Relaxed surfaces of YB2 (P6/mmm)

Miller indices refer to the conventional cell with roughly a = 3.3 Å, c = 3.9 Å. A slab's termination, or an adsorbate's site, needn't be the most stable one. Unless it was free, the lattice is the bulk crystal's, which may come from another functional.

A (10-11) slab (14 B and 7 Y atoms), relaxed in r2SCAN:
21
Lattice="3.2989 0 0 1.6495 4.807 0 0 0 29.8516" pbc="T T F"
Y 3.299 3.131 7.931
B 1.649 0.989 7.958
B 3.299 0.445 8.44
B 1.649 4.034 9.944
Y 1.649 1.426 10.383
B 3.299 3.512 10.689
B 3.299 2.393 12.258
Y 1.649 4.511 12.609
B 1.649 1.836 13.025
B 1.649 0.701 14.547
Y 3.299 2.822 14.926
B 3.299 0.137 15.304
B 1.649 3.808 16.827
Y 1.649 1.133 17.243
B 3.299 3.252 17.593
B 3.299 2.133 19.163
Y 1.649 4.218 19.469
B 1.649 1.61 19.907
B 1.649 0.393 21.412
Y 3.299 2.513 21.92
B 1.649 4.655 21.893

A (11-21) slab (40 B and 20 Y atoms), relaxed in r2SCAN:
60
Lattice="5.0821 0 0 1.3421 9.4511 0 0 0 30.4714" pbc="T T F"
B 5.236 5.264 8.007
Y 2.65 4.808 8.066
Y 4.067 0.755 8.389
B 5.829 6.725 8.4
B 4.578 5.989 9.337
B 1.569 1.28 9.373
B 2.584 2.673 9.404
B 5.635 7.857 9.456
Y 3.134 8.147 9.8
Y 5.162 3.39 9.87
B 0.394 0.883 10.727
B 2.585 3.973 10.681
B 3.595 5.573 10.67
B 5.736 8.828 10.773
Y 1.104 6.152 11.354
Y 2.962 1.425 11.539
B 0.405 2.049 12.238
B 1.462 3.612 12.208
B 3.594 6.78 12.182
B 4.657 8.323 12.209
Y 4.021 4.178 12.942
Y 2.155 8.91 12.975
B 1.47 4.772 13.691
B 2.535 6.333 13.694
B 3.341 0.03 13.756
B 4.418 1.621 13.753
Y 1.873 2.186 14.492
Y 5.074 6.908 14.46
B 4.411 2.759 15.244
B 5.481 4.335 15.227
B 2.537 7.483 15.22
B 3.616 9.062 15.251
Y 4.819 0.185 16.011
Y 2.937 4.908 15.98
B 5.474 5.473 16.718
B 1.47 7.064 16.715
B 2.276 0.761 16.777
B 3.341 2.321 16.78
Y 0.79 2.915 17.529
Y 3.998 7.635 17.496
B 4.405 5.044 18.233
B 1.217 0.314 18.289
B 3.349 3.481 18.263
B 1.496 8.222 18.262
Y 1.848 5.669 18.933
Y 3.706 0.941 19.117
B 4.417 6.21 19.745
B 5.499 7.717 19.699
B 1.216 1.52 19.802
B 2.226 3.12 19.79
Y 4.731 3.703 20.601
Y 3.019 8.398 20.672
B 5.6 8.688 21.015
B 0.233 1.105 21.135
B 2.227 4.42 21.067
B 3.242 5.813 21.098
B 4.064 0.368 22.071
Y 5.826 6.338 22.083
Y 2.161 2.286 22.406
B 4.657 1.83 22.464

A (11-22) slab (20 B and 10 Y atoms), relaxed in r2SCAN:
30
Lattice="5.0821 0 0 0 5.7139 0 0 0 26.5925" pbc="T T F"
Y 3 0 7.607
B 0.294 0.811 7.964
B 0.294 4.903 7.964
Y 1.833 2.857 8.821
B 4.384 1.923 8.917
B 4.384 3.791 8.917
B 3.324 0.952 10.14
B 3.324 4.762 10.14
Y 0.846 0 10.264
B 2.255 1.928 11.398
Y 4.796 2.857 11.389
B 2.255 3.786 11.398
Y 3.727 0 12.663
B 1.196 0.958 12.69
B 1.196 4.756 12.69
B 0.131 1.899 13.902
Y 2.683 2.857 13.93
B 0.131 3.815 13.902
Y 1.613 0 15.203
B 4.154 0.929 15.195
B 4.154 4.785 15.195
Y 0.481 2.857 16.329
B 3.085 1.905 16.452
B 3.085 3.809 16.452
B 2.025 0.934 17.675
B 2.025 4.78 17.675
Y 4.577 0 17.771
B 1.034 2.046 18.629
B 1.034 3.668 18.629
Y 3.41 2.857 18.985

A (21-31) slab (20 B and 10 Y atoms), relaxed in r2SCAN:
30
Lattice="5.0821 0 0 -0.2714 6.8935 0 0 0 25.0068" pbc="T T F"
Y 2.995 2.274 7.769
B 2.241 6.381 8.112
B 3.058 5.03 8.243
Y 0.621 4.545 8.669
B 0.491 1.93 8.839
B 1.486 0.441 9.04
B 3.282 4.151 9.752
Y 3.836 6.891 9.937
B 4.413 2.617 10.065
B 1.224 6.409 10.794
Y 1.883 2.242 10.948
B 2.254 4.925 11.127
B 4.399 1.843 11.825
Y 4.809 4.524 11.974
B 0.409 0.3 12.172
B 2.261 4.141 12.835
Y 2.671 6.811 13.033
B 3.352 2.598 13.182
B 0.144 6.409 13.88
Y 0.786 2.199 14.059
B 1.174 4.925 14.213
B 3.339 1.824 14.942
Y 3.644 4.443 15.07
B 4.47 0.29 15.255
B 1.183 4 15.966
B 2.178 2.511 16.168
Y 1.777 6.79 16.338
B 4.422 6.304 16.764
B 0.157 4.953 16.895
Y 4.756 2.167 17.238
